Relaxed point defects in Tb2Pd5Ge2 (P4/mmm)

Each is one defect in a periodic cell, named by the atoms that it adds and removes. Nearby atoms may have rearranged, and its site needn't be the most stable one. Unless it was free, the lattice is the bulk crystal's, which may come from another functional.

One Pd vacancy (Ge12Pd29Tb12), relaxed in r2SCAN:
53
Lattice="-4.1917 8.3835 0 -4.1917 0 -9.0626 -4.1917 -8.3835 9.0626" pbc="T T T"
Tb -4.198 0.07 -8.969
Pd -6.348 4.224 -7.05
Pd -8.397 6.309 -7.047
Ge -5.97 2.094 -5.961
Ge -6.29 6.286 -5.729
Tb -4.193 0 -4.551
Tb -8.366 4.164 -4.573
Ge -6.318 2.094 -3.458
Ge -6.297 -2.114 -3.313
Ge -10.491 2.095 -3.333
Ge -6.277 6.306 -3.3
Pd -6.286 0.021 -2.085
Pd -4.195 2.099 -2.11
Pd -6.273 4.165 -2.079
Pd -6.317 -4.212 -2.01
Pd -8.388 -2.139 -2.009
Pd -4.193 -2.109 -2.046
Pd -10.496 0.013 -2.008
Pd -2.086 0.045 -2.035
Pd -8.377 2.094 -2.049
Pd -4.191 6.343 -2.003
Pd -10.481 -2.098 -0.01
Pd -6.29 -2.104 -0.022
Pd -2.097 -2.083 -0.028
Tb -8.363 -0.006 -0.026
Tb -4.212 0.012 -0.044
Pd -10.448 2.095 0.03
Pd -6.282 2.095 -0.024
Pd -2.14 2.099 0.004
Tb -8.365 4.185 -0.026
Tb -4.207 4.192 -0.04
Tb -8.389 -4.256 0.089
Pd -6.234 -4.152 2.021
Pd -8.373 -2.115 2.021
Pd -4.197 -2.093 1.997
Pd -10.423 -0.031 2.015
Pd -6.283 0.005 2.008
Pd -2.16 -0.036 2.013
Pd -4.136 2.097 2.045
Pd -6.287 4.188 2.002
Pd -8.441 2.096 2.057
Ge -6.601 -6.285 3.117
Ge -6.284 -2.07 3.339
Ge -2.106 -2.12 3.325
Ge -6.286 2.097 3.29
Tb -8.38 -4.188 4.523
Tb -4.216 -4.213 4.495
Tb -8.402 0.036 4.497
Tb -4.177 0.015 4.495
Ge -6.25 -6.281 5.626
Ge -6.292 -2.094 5.768
Pd -6.276 -4.224 7.026
Pd -4.199 -6.29 7.078
